Relaxed point defects in In2Se3 (Cc)

Each is one defect in a periodic cell, named by the atoms that it adds and removes. Nearby atoms may have rearranged, and its site needn't be the most stable one. Unless it was free, the lattice is the bulk crystal's, which may come from another functional.

One Se vacancy (In20Se29, charge +2), relaxed in r2SCAN+rVV10:
49
Lattice="9.4179 0 -6.6994 0 12.2712 0 8.3201 6.1356 6.6656" pbc="T T T"
Se 8.309 11.438 -5.648
In 4.841 0.932 -3.437
In 8.167 3.032 -3.35
In 11.738 9.128 -3.34
In 11.961 13.273 -3.308
In 8.406 7.192 -3.237
Se 10.719 3.262 -2.735
Se 6.842 5.186 -2.596
Se 13.953 5.179 -2.636
Se 7.177 9.436 -2.62
Se 14.26 9.393 -2.636
Se 10.404 11.285 -2.614
Se 3.625 7.032 -2.361
Se 10.742 7.033 -2.331
Se 14.29 13.188 -2.33
Se 7.095 13.254 -2.297
In 16.875 11.398 -0.382
In 4.047 2.412 -0.251
In 10.618 15.468 -0.088
In 14.334 5.072 -0.022
In 7.306 5.24 -0.009
In 14.005 9.139 -0.042
In 7.034 9.326 0.002
In 3.618 11.054 -0.031
In 10.797 11.272 0.004
In 17.709 15.535 -0.018
Se 16.611 9.065 0.647
Se 12.686 7.01 0.666
Se 2.423 8.862 0.738
Se 9.549 9.05 0.719
Se 2.187 13.223 0.738
Se 9.282 13.309 0.677
Se 13.107 15.118 0.662
Se 6.262 2.943 0.838
Se 5.696 7.157 0.756
Se 16.197 13.511 0.822
Se 5.914 11.394 0.946
Se 9.601 5.232 1.014
Se 13.108 11.24 1.047
In 9.453 9.113 3.345
In 9.656 13.425 3.291
In 12.999 15.242 3.292
In 6.114 7.175 3.362
In 5.895 15.305 3.443
Se 8.078 11.349 3.844
Se 12.018 9.387 4.016
Se 11.597 17.372 4.025
Se 8.414 15.614 4.073
Se 8.399 7.108 4.443

One Se vacancy (In20Se29, charge -2), relaxed in r2SCAN+rVV10:
49
Lattice="9.4179 0 -6.6994 0 12.2712 0 8.3201 6.1356 6.6656" pbc="T T T"
Se 8.343 11.448 -5.797
In 8.138 2.937 -3.452
In 8.316 7.162 -3.431
In 11.724 9.084 -3.389
In 11.965 13.256 -3.444
In 4.748 1.066 -3.325
Se 10.672 3.19 -2.716
Se 13.99 5.095 -2.66
Se 14.232 9.329 -2.664
Se 6.865 5.118 -2.61
Se 7.117 9.39 -2.62
Se 10.422 11.253 -2.64
Se 3.599 7.009 -2.429
Se 10.632 7.031 -2.402
Se 7.081 13.186 -2.346
Se 14.242 13.233 -2.338
In 10.588 15.417 -0.081
In 7.268 5.018 0.003
In 14.322 5.099 -0.03
In 7.005 9.24 -0.005
In 14.182 9.205 -0.026
In 3.606 11.248 0.017
In 10.794 11.222 -0.021
In 17.601 15.394 0.002
In 3.432 3.716 0.269
In 0.607 5.314 0.336
Se 16.66 9.071 0.649
Se 6.166 2.78 0.676
Se 5.693 7.04 0.707
Se 12.762 7.084 0.688
Se 2.408 8.948 0.69
Se 9.518 9.035 0.72
Se 9.272 13.249 0.679
Se 2.209 13.306 0.702
Se 16.154 13.372 0.695
Se 13.089 15.144 0.673
Se 9.61 5.245 0.918
Se 13.135 11.316 0.894
Se 5.917 11.262 1.043
In 5.945 15.221 3.239
In 6.074 7.128 3.321
In 9.549 13.238 3.326
In 12.931 15.266 3.304
In 9.422 9.226 3.371
Se 11.903 9.371 4.088
Se 8.419 15.507 4.068
Se 11.588 17.393 4.058
Se 8.068 11.295 4.159
Se 8.402 7.07 4.26

One Se vacancy (In20Se29, charge +1, atomic moments summing to 0.7 μB), relaxed in r2SCAN+rVV10:
49
Lattice="9.4179 0 -6.6994 0 12.2712 0 8.3201 6.1356 6.6656" pbc="T T T"
In 9.367 9.38 -6.575
Se 8.364 11.577 -5.771
In 11.909 13.307 -3.467
In 8.051 3.038 -3.374
In 11.748 9.114 -3.298
In 8.406 7.216 -3.219
Se 10.612 3.226 -2.733
Se 13.971 5.183 -2.655
Se 3.759 3.101 -2.551
Se 14.263 9.344 -2.574
Se 7.175 9.488 -2.574
Se 10.438 11.295 -2.617
Se 6.812 5.226 -2.547
Se 3.66 6.949 -2.372
Se 10.736 7.025 -2.306
Se 6.857 13.252 -2.27
Se 14.199 13.293 -2.318
In 15.89 11.512 -0.642
In 4.832 1.775 -0.396
In 3.42 11.008 -0.052
In 10.601 15.504 -0.087
In 14.373 5.004 -0.033
In 7.356 5.415 0
In 14.081 8.901 0.027
In 7.122 9.532 0.047
In 10.894 11.325 0.008
Se 12.595 6.884 0.557
Se 2.394 13.369 0.602
Se 16.596 9.14 0.694
Se 9.36 13.314 0.696
Se 13.083 15.1 0.666
Se 5.769 7.346 0.768
Se 2.409 8.792 0.788
Se 9.609 9.141 0.77
Se 6.547 3.099 0.939
Se 13.275 11.166 0.923
Se 5.722 11.521 0.94
Se 16.164 13.632 0.939
Se 9.659 5.312 1.012
In 12.93 6.985 3.112
In 13.022 15.168 3.311
In 6.163 7.173 3.369
In 9.647 13.334 3.359
In 9.516 9.199 3.465
In 5.957 15.341 3.457
Se 8.079 11.332 3.834
Se 11.507 17.23 3.99
Se 8.453 15.551 4.176
Se 8.448 7.109 4.412

One Se vacancy (In20Se29, charge -1, atomic moments summing to 0.7 μB), relaxed in r2SCAN+rVV10:
49
Lattice="9.4179 0 -6.6994 0 12.2712 0 8.3201 6.1356 6.6656" pbc="T T T"
Se 8.328 11.368 -5.755
In 8.167 2.953 -3.421
In 8.366 7.148 -3.387
In 11.732 9.095 -3.385
In 11.958 13.251 -3.398
In 4.792 1.068 -3.306
Se 10.7 3.21 -2.706
Se 13.96 5.138 -2.65
Se 14.243 9.37 -2.667
Se 6.861 5.126 -2.621
Se 7.141 9.38 -2.649
Se 10.402 11.256 -2.64
Se 3.595 7.037 -2.405
Se 10.673 7.046 -2.347
Se 7.113 13.208 -2.309
Se 14.242 13.221 -2.315
In 10.607 15.401 -0.072
In 7.228 5.044 -0.006
In 14.313 5.124 -0.028
In 7.014 9.254 -0.029
In 14.184 9.271 -0.031
In 10.768 11.227 -0.024
In 3.649 11.255 0.025
In 17.644 15.38 -0.037
In 3.243 3.541 0.125
In 0.602 5.124 0.186
Se 5.898 2.908 0.681
Se 5.691 7.08 0.713
Se 12.794 7.133 0.719
Se 2.444 8.966 0.69
Se 9.528 9.014 0.695
Se 16.677 9.046 0.661
Se 16.392 13.213 0.687
Se 2.171 13.276 0.728
Se 9.241 13.263 0.682
Se 13.117 15.149 0.679
Se 9.564 5.194 0.945
Se 13.102 11.354 0.917
Se 5.975 11.306 1.012
In 6.073 7.154 3.329
In 9.413 9.187 3.324
In 9.565 13.267 3.314
In 5.879 15.244 3.28
In 12.943 15.28 3.304
Se 8.383 15.518 4.029
Se 11.903 9.399 4.059
Se 11.609 17.416 4.069
Se 8.101 11.289 4.166
Se 8.394 7.074 4.296

One In vacancy (In19Se30, charge -3), loosely relaxed in r2SCAN+rVV10:
49
Lattice="9.4179 0 -6.6994 0 12.2712 0 8.3201 6.1356 6.6656" pbc="T T T"
Se 8.425 11.379 -5.747
In 8.136 2.97 -3.507
In 8.376 7.147 -3.503
In 11.71 9.122 -3.388
In 11.897 13.354 -3.426
In 4.799 1.032 -3.34
Se 10.641 3.264 -2.667
Se 6.864 5.149 -2.619
Se 13.87 5.143 -2.636
Se 7.13 9.371 -2.642
Se 14.21 9.354 -2.63
Se 10.403 11.312 -2.639
Se 14.192 13.253 -2.381
Se 3.543 7.081 -2.311
Se 7.099 13.242 -2.301
Se 10.598 7.163 -2.25
In 10.607 15.408 -0.05
In 3.538 3.257 0.033
In 7.223 5.071 -0.025
In 14.412 5.141 -0.038
In 7.05 9.218 -0.016
In 14.26 9.248 0.028
In 3.665 11.227 0.012
In 10.783 11.233 -0.022
In 17.589 15.298 0.002
Se 16.716 9.19 0.643
Se 16.462 13.134 0.647
Se 6.119 2.78 0.66
Se 5.651 7.085 0.674
Se 12.815 7.117 0.719
Se 2.434 9.004 0.702
Se 9.566 9.034 0.74
Se 2.178 13.285 0.666
Se 9.3 13.263 0.735
Se 13.121 15.182 0.693
Se 13.114 11.345 0.905
Se 9.551 5.209 0.958
Se 5.976 11.28 1.021
Se 2.733 5.188 1.258
In 5.991 7.144 3.298
In 12.944 15.24 3.305
In 5.852 15.295 3.255
In 9.302 9.277 3.387
In 9.503 13.202 3.405
Se 11.872 9.354 4.047
Se 8.351 15.509 4.056
Se 11.609 17.405 4.059
Se 8.354 7.042 4.17
Se 8.037 11.302 4.215

One In vacancy (In19Se30, charge -2, atomic moments summing to 0.6 μB), relaxed in r2SCAN+rVV10:
49
Lattice="9.4179 0 -6.6994 0 12.2712 0 8.3201 6.1356 6.6656" pbc="T T T"
Se 8.567 6.717 -5.984
Se 8.353 11.233 -5.699
In 8.122 2.918 -3.505
In 8.433 7.079 -3.467
In 11.722 9.14 -3.359
In 11.911 13.343 -3.361
In 4.787 1.05 -3.337
Se 10.642 3.282 -2.7
Se 7.15 9.32 -2.688
Se 6.866 5.118 -2.626
Se 13.916 5.175 -2.615
Se 14.233 9.403 -2.646
Se 10.391 11.328 -2.625
Se 3.569 7.109 -2.346
Se 7.068 13.227 -2.262
Se 14.214 13.238 -2.331
Se 10.635 7.19 -2.174
In 7.026 9.227 -0.077
In 10.594 15.414 -0.078
In 3.457 3.233 0
In 7.225 5.073 -0.035
In 14.36 5.15 -0.013
In 14.25 9.286 0.007
In 10.762 11.23 -0.009
In 3.689 11.28 0
In 17.59 15.197 0.006
Se 16.687 9.036 0.641
Se 5.988 2.863 0.719
Se 5.643 7.066 0.704
Se 12.806 7.133 0.719
Se 9.519 9.032 0.742
Se 2.441 9.098 0.737
Se 2.156 13.31 0.716
Se 9.276 13.277 0.706
Se 13.114 15.179 0.659
Se 2.536 5.399 0.87
Se 13.093 11.349 0.947
Se 9.537 5.189 0.977
Se 6.009 11.29 0.989
In 6.024 7.189 3.328
In 5.865 15.296 3.341
In 12.946 15.272 3.275
In 9.288 9.294 3.39
In 9.529 13.218 3.375
Se 11.867 9.389 4.034
Se 8.363 15.509 4.078
Se 11.602 17.424 4.055
Se 8.376 7.06 4.207
Se 8.052 11.336 4.205

One interstitial Se atom (In20Se31, charge -2), loosely relaxed in r2SCAN+rVV10:
51
Lattice="9.4179 0 -6.6994 0 12.2712 0 8.3201 6.1356 6.6656" pbc="T T T"
Se 8.247 3.052 -5.768
Se 8.215 11.386 -5.649
In 11.769 9.151 -3.469
In 4.864 1.073 -3.396
In 12.041 13.177 -3.442
In 8.397 7.203 -3.292
In 8.189 3.113 -3.168
Se 10.792 3.077 -2.757
Se 14.261 9.422 -2.704
Se 10.414 11.267 -2.67
Se 13.863 5.168 -2.639
Se 7.171 9.433 -2.58
Se 6.851 5.254 -2.478
Se 3.614 7.082 -2.436
Se 10.76 7.094 -2.413
Se 14.325 13.237 -2.366
Se 7.131 13.24 -2.297
In 3.536 3.131 -0.059
In 14.247 5.113 -0.063
In 14.145 9.346 -0.084
In 3.668 11.255 -0.144
In 10.819 15.111 -0.145
In 0.158 5.121 -0.016
In 10.667 11.109 -0.032
In 17.597 15.479 -0.025
Se 10.052 5.146 0.087
In 6.851 9.209 0.059
In 7.292 5.329 0.167
Se 5.241 7.297 0.588
Se 2.379 9.08 0.602
Se 6.04 2.953 0.672
Se 12.81 7.194 0.669
Se 2.19 13.243 0.676
Se 9.231 13.207 0.683
Se 16.387 13.261 0.747
Se 13.321 15.026 0.672
Se 9.401 8.964 0.772
Se 5.958 11.436 0.891
Se 12.987 11.352 0.942
Se 2.474 5.186 0.975
Se 8.203 6.13 2.394
In 6.057 7.148 3.252
In 9.595 13.299 3.31
In 5.851 15.349 3.271
In 13.015 15.289 3.255
In 9.311 8.984 3.427
Se 11.617 17.445 3.896
Se 11.884 9.383 3.984
Se 8.1 11.312 4.048
Se 8.36 15.498 4.059
Se 8.095 7.607 5.145

One interstitial Se atom (In20Se31, charge -1, atomic moments summing to 0.7 μB), loosely relaxed in r2SCAN+rVV10:
51
Lattice="9.4179 0 -6.6994 0 12.2712 0 8.3201 6.1356 6.6656" pbc="T T T"
Se 8.26 3.016 -5.836
Se 8.263 11.348 -5.642
In 11.761 9.192 -3.459
In 4.86 1.051 -3.398
In 11.99 13.234 -3.419
In 8.382 7.179 -3.301
In 8.178 3.095 -3.223
Se 10.766 3.157 -2.732
Se 14.261 9.407 -2.725
Se 10.386 11.298 -2.666
Se 13.911 5.147 -2.649
Se 7.173 9.431 -2.619
Se 6.827 5.225 -2.522
Se 3.634 7.054 -2.428
Se 10.756 7.119 -2.442
Se 14.28 13.208 -2.359
Se 7.139 13.234 -2.32
In 14.298 5.126 -0.06
In 14.133 9.335 -0.109
In 3.665 11.266 -0.119
In 10.739 15.183 -0.119
In 3.534 3.145 -0.043
In 0.151 5.135 0.002
In 6.921 9.278 0.012
In 10.704 11.167 -0.037
In 17.625 15.431 -0.02
Se 9.882 5.224 0.155
In 7.22 5.328 0.164
Se 5.365 7.281 0.577
Se 2.416 9.068 0.62
Se 6.051 2.969 0.686
Se 12.813 7.171 0.663
Se 9.225 13.229 0.701
Se 2.182 13.263 0.685
Se 16.352 13.257 0.738
Se 13.242 15.084 0.665
Se 9.439 9.012 0.757
Se 5.951 11.43 0.929
Se 2.472 5.202 0.984
Se 13.019 11.344 0.954
Se 8.377 6.142 2.484
In 6.049 7.127 3.212
In 9.613 13.263 3.327
In 5.867 15.29 3.297
In 13.006 15.275 3.267
In 9.31 8.995 3.409
Se 11.622 17.432 3.93
Se 11.863 9.353 3.996
Se 8.087 11.287 4.062
Se 8.374 15.457 4.065
Se 8.048 7.479 5.058

One interstitial In atom (In21Se30, charge +3), relaxed in r2SCAN+rVV10:
51
Lattice="9.4179 0 -6.6994 0 12.2712 0 8.3201 6.1356 6.6656" pbc="T T T"
In 9.311 9.282 -6.548
Se 8.309 11.461 -5.819
In 4.859 1.148 -3.418
In 8.142 3 -3.4
In 8.351 7.16 -3.369
In 11.797 13.291 -3.375
In 11.659 9.159 -3.331
Se 10.655 3.302 -2.7
Se 6.764 5.16 -2.714
Se 7.127 9.411 -2.714
Se 14.198 9.455 -2.665
Se 10.251 11.286 -2.66
Se 13.791 5.168 -2.625
Se 10.658 7.047 -2.359
Se 14.126 13.184 -2.396
Se 7.099 13.248 -2.295
Se 3.516 7.091 -2.179
In 6.993 5.095 -0.124
In 6.981 9.312 -0.089
In 10.713 11.228 -0.077
In 10.59 15.266 -0.117
In 3.412 3.133 -0.041
In 0.09 5.129 0.013
In 14.269 5.125 -0.012
In 14.067 9.311 -0.043
In 3.616 11.248 0.187
Se 9.519 5.293 0.618
Se 9.488 8.98 0.634
Se 16.586 9.033 0.645
Se 13.086 15.111 0.614
Se 5.958 2.842 0.664
Se 12.719 7.136 0.684
Se 5.611 7.16 0.67
Se 2.416 8.99 0.738
Se 9.15 13.25 0.702
Se 2.049 13.262 0.694
Se 16.259 13.271 0.68
Se 2.413 5.212 0.989
Se 12.989 11.35 0.99
Se 5.988 11.367 0.993
In 9.359 5.195 3.197
In 9.379 9.224 3.217
In 13.003 15.056 3.213
In 5.607 15.284 3.247
In 5.805 7.188 3.272
In 9.653 13.131 3.262
Se 11.853 9.411 4.006
Se 7.984 11.268 4.048
Se 8.193 15.3 4.091
Se 11.82 17.372 4.115
Se 8.197 7.168 4.397

One interstitial In atom (In21Se30, charge +1), loosely relaxed in r2SCAN+rVV10:
51
Lattice="9.4179 0 -6.6994 0 12.2712 0 8.3201 6.1356 6.6656" pbc="T T T"
Se 8.335 11.409 -5.617
In 8.145 7.216 -3.492
In 8.124 2.967 -3.357
In 11.716 9.314 -3.303
In 11.863 13.339 -3.347
In 4.773 1.044 -3.245
Se 7.048 9.461 -2.78
Se 10.638 3.325 -2.673
Se 10.64 7.028 -2.64
Se 14.228 9.409 -2.601
Se 3.633 3.294 -2.508
Se 6.815 5.13 -2.548
Se 13.913 5.163 -2.518
Se 10.383 11.364 -2.399
Se 3.542 7.099 -2.293
Se 7.102 13.196 -2.276
Se 14.134 13.201 -2.265
In 9.36 7.307 -0.312
In 6.953 8.803 -0.196
In 10.567 15.51 -0.072
In 0.073 5.107 0.027
In 14.158 9.268 0.016
In 17.686 15.487 0.001
In 3.426 3.052 0.083
In 6.924 4.975 0.092
In 14.338 5.167 0.071
In 3.774 11.182 0.07
In 11.153 11.639 0.142
Se 16.296 13.314 0.585
Se 16.669 8.96 0.69
Se 9.301 13.392 0.745
Se 13.031 15.233 0.698
Se 5.934 2.678 0.821
Se 5.306 6.903 0.795
Se 12.734 7.165 0.776
Se 2.431 9.015 0.802
Se 2.129 13.147 0.755
Se 9.676 9.661 0.925
Se 6.146 11.01 0.873
Se 2.38 5.146 1.041
Se 13.447 11.438 1.098
Se 9.32 5.113 1.195
In 5.978 7.171 3.321
In 12.841 15.309 3.307
In 9.541 13.337 3.388
In 5.794 15.253 3.436
In 9.437 9.252 3.462
Se 7.977 11.34 4.106
Se 8.32 15.566 4.075
Se 11.55 17.453 4.135
Se 8.362 7.086 4.177

One interstitial In atom (In21Se30, charge +2, atomic moments summing to 0.7 μB), loosely relaxed in r2SCAN+rVV10:
51
Lattice="9.4179 0 -6.6994 0 12.2712 0 8.3201 6.1356 6.6656" pbc="T T T"
Se 8.322 11.303 -5.593
In 8.15 7.224 -3.418
In 11.746 9.299 -3.417
In 11.867 13.346 -3.361
In 8.15 3.011 -3.346
In 4.832 1.053 -3.128
Se 10.679 6.988 -2.828
Se 14.242 9.437 -2.653
Se 10.655 3.314 -2.611
Se 13.896 5.141 -2.578
Se 6.767 5.155 -2.604
Se 7.096 9.46 -2.595
Se 10.324 11.319 -2.576
Se 3.577 7.099 -2.268
Se 14.144 13.208 -2.295
Se 7.182 13.228 -2.239
In 10.523 7.056 -0.143
In 3.407 3.131 0.042
In 14.389 5.001 -0.014
In 6.981 5.09 0.003
In 6.778 9.298 0.005
In 14.197 9.461 -0.046
In 3.54 11.311 0.023
In 10.802 11.389 0.005
In 10.536 15.321 -0.027
In 17.66 15.398 -0.019
In 0.118 5.151 0.084
Se 5.929 2.823 0.737
Se 2.447 9.015 0.696
Se 16.654 9.029 0.703
Se 16.228 13.269 0.655
Se 13.029 15.15 0.737
Se 5.54 7.121 0.796
Se 13.067 7.17 0.838
Se 9.326 9.29 0.838
Se 1.982 13.298 0.754
Se 9.155 13.267 0.782
Se 2.459 5.256 1.016
Se 5.861 11.415 1.007
Se 9.329 5.052 1.139
Se 13.041 11.353 1.14
In 12.883 15.312 3.35
In 6.005 7.161 3.404
In 9.58 13.283 3.398
In 5.812 15.238 3.36
In 9.354 9.144 3.522
Se 11.893 9.425 4.077
Se 8.01 11.304 4.141
Se 8.326 15.509 4.059
Se 11.545 17.475 4.056
Se 8.346 6.985 4.324

Se in place of one In atom (In19Se31, charge +3), loosely relaxed in r2SCAN+rVV10:
50
Lattice="9.4179 0 -6.6994 0 12.2712 0 8.3201 6.1356 6.6656" pbc="T T T"
Se 8.413 11.036 -5.676
In 8.247 3.005 -3.363
In 4.876 1.111 -3.349
In 8.364 7.212 -3.285
In 4.66 9.184 -3.287
In 11.72 9.171 -3.292
In 12.045 13.389 -3.316
Se 14.008 5.171 -2.686
Se 7.191 9.467 -2.651
Se 10.739 3.343 -2.57
Se 6.888 5.156 -2.588
Se 14.244 9.446 -2.639
Se 10.504 11.368 -2.563
Se 7.243 13.118 -2.509
Se 10.723 7.02 -2.43
Se 14.399 13.304 -2.366
Se 3.569 7.172 -2.207
In 3.343 3.204 -0.07
In 14.285 5.006 -0.091
In 0.069 5.098 -0.016
In 6.967 5.059 0.002
In 14.196 9.183 -0.037
In 7.093 9.352 -0.037
In 10.961 11.186 0.023
In 3.615 11.382 -0.046
In 10.557 15.214 -0.013
Se 17.628 15.268 -0.007
Se 5.874 2.769 0.536
Se 12.829 7.044 0.688
Se 5.7 7.201 0.733
Se 9.602 8.977 0.674
Se 16.702 8.953 0.683
Se 2.248 9.081 0.697
Se 9.237 13.074 0.656
Se 16.146 13.234 0.737
Se 13.061 15.112 0.747
Se 2.072 13.312 0.796
Se 2.362 5.256 1.037
Se 13.286 11.293 1.089
Se 5.819 11.208 1.163
Se 9.23 4.782 1.467
In 5.89 15.324 3.117
In 9.7 13.281 3.223
In 6.082 7.248 3.343
In 9.421 9.198 3.29
Se 8.554 15.815 3.396
Se 11.934 9.468 3.991
Se 8.067 11.389 4.036
Se 11.652 17.508 4.039
Se 8.386 7.15 4.366

Se in place of one In atom (In19Se31, charge +1), relaxed in r2SCAN+rVV10:
50
Lattice="9.4179 0 -6.6994 0 12.2712 0 8.3201 6.1356 6.6656" pbc="T T T"
In 9.424 5.104 -6.691
Se 8.424 11.081 -5.937
In 11.775 9.198 -3.48
In 8.21 3.016 -3.355
In 8.359 7.207 -3.416
In 4.857 1.094 -3.347
In 4.65 9.201 -3.301
In 11.968 13.381 -3.297
Se 13.958 5.165 -2.71
Se 7.184 9.445 -2.67
Se 14.272 9.437 -2.667
Se 6.908 5.172 -2.56
Se 10.451 11.327 -2.634
Se 10.703 3.331 -2.55
Se 10.716 7.105 -2.513
Se 7.192 13.178 -2.412
Se 3.631 7.093 -2.339
Se 14.31 13.259 -2.344
In 14.269 5.029 -0.116
In 14.135 9.214 -0.062
In 3.367 3.227 -0.018
In 7.145 5.1 0.046
In 7.085 9.301 -0.048
In 10.821 11.159 -0.027
In 3.787 11.39 0.048
Se 17.649 15.178 -0.021
In 10.521 15.324 0.041
Se 5.897 2.875 0.641
Se 2.601 9.131 0.611
Se 12.809 7.057 0.692
Se 5.681 7.175 0.701
Se 9.589 8.911 0.665
Se 16.641 8.941 0.689
Se 9.245 13.139 0.715
Se 16.02 13.146 0.68
Se 13.053 15.143 0.735
Se 2.138 13.299 0.793
Se 13.125 11.268 1.012
Se 6.104 11.365 1.038
Se 2.301 5.251 1.063
Se 9.298 4.847 1.48
In 6.059 7.222 3.315
In 9.415 9.153 3.288
In 9.642 13.309 3.317
In 5.913 15.293 3.256
Se 8.483 15.69 3.899
Se 11.917 9.443 4.028
Se 8.077 11.323 4.047
Se 11.673 17.507 4.109
Se 8.364 7.099 4.341

Se in place of one In atom (In19Se31, charge +2, atomic moments summing to 0.6 μB), loosely relaxed in r2SCAN+rVV10:
50
Lattice="9.4179 0 -6.6994 0 12.2712 0 8.3201 6.1356 6.6656" pbc="T T T"
Se 9.319 9.083 -6.622
Se 8.408 11.076 -5.774
In 4.866 1.111 -3.353
In 8.235 3.008 -3.37
In 8.356 7.204 -3.368
In 11.763 9.184 -3.409
In 4.667 9.199 -3.294
In 12.006 13.389 -3.311
Se 13.993 5.16 -2.693
Se 14.27 9.435 -2.654
Se 7.195 9.453 -2.654
Se 10.724 3.343 -2.552
Se 6.903 5.151 -2.566
Se 10.493 11.343 -2.6
Se 10.721 7.065 -2.497
Se 7.222 13.145 -2.48
Se 14.362 13.272 -2.374
Se 3.602 7.147 -2.26
In 14.3 5.025 -0.096
In 14.17 9.194 -0.052
In 3.331 3.224 -0.047
In 0.022 5.121 0.014
In 7.023 5.062 0.028
In 7.089 9.324 -0.039
In 10.896 11.156 -0.009
In 3.703 11.396 0.004
In 10.535 15.233 0.013
Se 5.864 2.81 0.581
Se 2.417 9.141 0.637
Se 12.816 7.052 0.684
Se 5.688 7.188 0.724
Se 9.594 8.94 0.679
Se 16.68 8.947 0.674
Se 9.234 13.084 0.687
Se 16.035 13.162 0.719
Se 13.051 15.139 0.743
Se 2.096 13.311 0.792
Se 2.321 5.261 1.063
Se 5.964 11.285 1.115
Se 13.208 11.276 1.053
Se 9.243 4.783 1.501
In 5.908 15.303 3.181
In 6.079 7.226 3.337
In 9.415 9.189 3.298
In 9.682 13.307 3.264
Se 8.54 15.792 3.568
Se 11.926 9.465 4.008
Se 8.083 11.372 4.051
Se 11.674 17.512 4.077
Se 8.389 7.121 4.347

In in place of one Se atom (In21Se29, charge +1), relaxed in r2SCAN+rVV10:
50
Lattice="9.4179 0 -6.6994 0 12.2712 0 8.3201 6.1356 6.6656" pbc="T T T"
Se 8.44 11.161 -5.658
In 11.951 5.658 -4.308
In 8.123 2.986 -3.408
In 8.367 7.128 -3.398
In 11.744 9.307 -3.395
In 11.958 13.326 -3.398
In 4.844 1.031 -3.276
Se 10.673 3.294 -2.697
Se 6.81 5.163 -2.666
Se 7.15 9.358 -2.71
Se 10.343 11.377 -2.654
Se 14.255 9.446 -2.64
Se 14.176 5.214 -2.487
Se 3.54 7.046 -2.3
Se 10.701 7.206 -2.28
Se 14.203 13.262 -2.258
Se 7.146 13.241 -2.239
In 2.988 3.331 -0.164
In 0.482 4.725 -0.201
In 7.028 9.297 -0.081
In 10.766 11.312 -0.051
In 7.098 5.081 -0.039
In 14.113 9.298 -0.016
In 3.704 11.267 -0.008
In 10.576 15.495 -0.03
In 14.395 5.108 0.157
Se 9.569 9.037 0.544
Se 16.712 12.932 0.646
Se 9.222 13.326 0.649
Se 5.537 3.072 0.661
Se 16.605 8.895 0.669
Se 2.501 8.982 0.709
Se 2.097 13.217 0.734
Se 13.076 15.157 0.702
Se 12.823 7.11 0.764
Se 5.678 7.167 0.751
Se 13.093 11.413 0.918
Se 9.413 5.232 0.964
Se 6.029 11.371 0.965
In 9.488 9.174 3.141
In 6.173 7.286 3.342
In 9.588 13.279 3.256
In 5.845 15.225 3.265
In 12.922 15.238 3.326
Se 11.968 9.442 3.922
Se 8.062 11.255 3.921
Se 8.364 15.509 3.958
Se 11.611 17.414 4.057
Se 8.492 7.148 4.296
In 8.296 15.25 6.569

In in place of one Se atom (In21Se29, charge +3), loosely relaxed in r2SCAN+rVV10:
50
Lattice="9.4179 0 -6.6994 0 12.2712 0 8.3201 6.1356 6.6656" pbc="T T T"
In 9.736 5.141 -6.375
Se 8.395 2.865 -5.927
Se 8.248 11.436 -5.807
In 11.443 5.256 -4.058
In 12.009 13.174 -3.521
In 7.943 3.036 -3.364
In 8.159 7.261 -3.351
In 11.735 9.23 -3.4
Se 13.961 5.184 -2.835
Se 14.255 9.516 -2.774
Se 7.169 9.571 -2.682
Se 10.534 3.033 -2.639
Se 3.704 3.128 -2.557
Se 10.382 11.312 -2.603
Se 6.723 5.217 -2.549
Se 3.702 7.065 -2.39
Se 6.778 13.219 -2.368
Se 10.58 7.124 -2.348
Se 14.201 13.224 -2.277
In 4.815 1.758 -0.484
In 3.305 11.039 -0.22
In 14.24 5.132 -0.108
In 14.262 9.396 -0.139
In 7.356 5.416 -0.003
In 7.029 9.534 -0.046
In 17.516 15.383 0.016
In 10.861 11.295 0.051
In 10.574 15.436 0.063
Se 12.774 7.234 0.369
Se 2.379 1.149 0.576
Se 5.689 7.331 0.646
Se 13.126 15.146 0.594
Se 9.778 5.467 0.713
Se 2.301 8.826 0.705
Se 16.255 13.199 0.729
Se 5.616 11.523 0.815
Se 9.279 13.264 0.772
Se 6.529 3.091 0.856
Se 9.459 9.193 0.854
Se 13.158 11.311 1.074
In 12.872 7.102 2.94
In 6.099 7.32 3.228
In 12.98 15.293 3.231
In 5.909 15.183 3.348
In 9.654 13.355 3.41
In 9.457 9.149 3.532
Se 11.414 17.336 3.815
Se 8.372 15.563 4.118
Se 8.285 7.088 4.435
Se 8.255 11.338 4.394

In in place of one Se atom (In21Se29, charge -1), relaxed in r2SCAN+rVV10:
50
Lattice="9.4179 0 -6.6994 0 12.2712 0 8.3201 6.1356 6.6656" pbc="T T T"
Se 8.461 11.38 -5.706
In 8.137 2.969 -3.476
In 8.264 7.177 -3.462
In 11.956 13.27 -3.465
In 4.78 1.029 -3.354
In 11.696 9.183 -3.384
Se 10.685 3.239 -2.76
Se 14.21 9.341 -2.666
Se 7.084 9.395 -2.66
Se 6.835 5.125 -2.639
Se 10.376 11.311 -2.632
Se 14.074 5.085 -2.54
Se 3.537 6.985 -2.353
Se 10.575 7.124 -2.357
Se 7.122 13.19 -2.386
Se 14.22 13.231 -2.347
In 10.616 15.443 -0.096
In 7.248 4.998 -0.024
In 7.04 9.218 -0.046
In 14.144 9.208 -0.032
In 3.674 11.234 -0.012
In 10.785 11.238 -0.021
In 17.642 15.365 -0.05
In 3.423 3.48 0.078
In 14.426 5.073 0.089
In 0.365 5.222 0.05
Se 6.113 2.757 0.63
Se 16.647 9.042 0.611
Se 9.266 13.276 0.642
Se 16.17 13.327 0.633
Se 5.707 7.039 0.706
Se 12.796 7.05 0.681
Se 2.435 8.944 0.703
Se 9.559 9.005 0.667
Se 2.187 13.243 0.674
Se 13.093 15.125 0.697
Se 9.587 5.249 0.893
Se 13.127 11.331 0.887
Se 5.97 11.234 1.037
In 2.613 5.729 1.906
In 5.933 15.198 3.21
In 6.073 7.148 3.323
In 9.424 9.19 3.308
In 9.545 13.251 3.277
In 12.886 15.214 3.316
Se 11.92 9.361 3.989
Se 8.009 11.284 4.012
Se 8.412 15.511 4.021
Se 11.592 17.384 4.048
Se 8.392 7.084 4.283
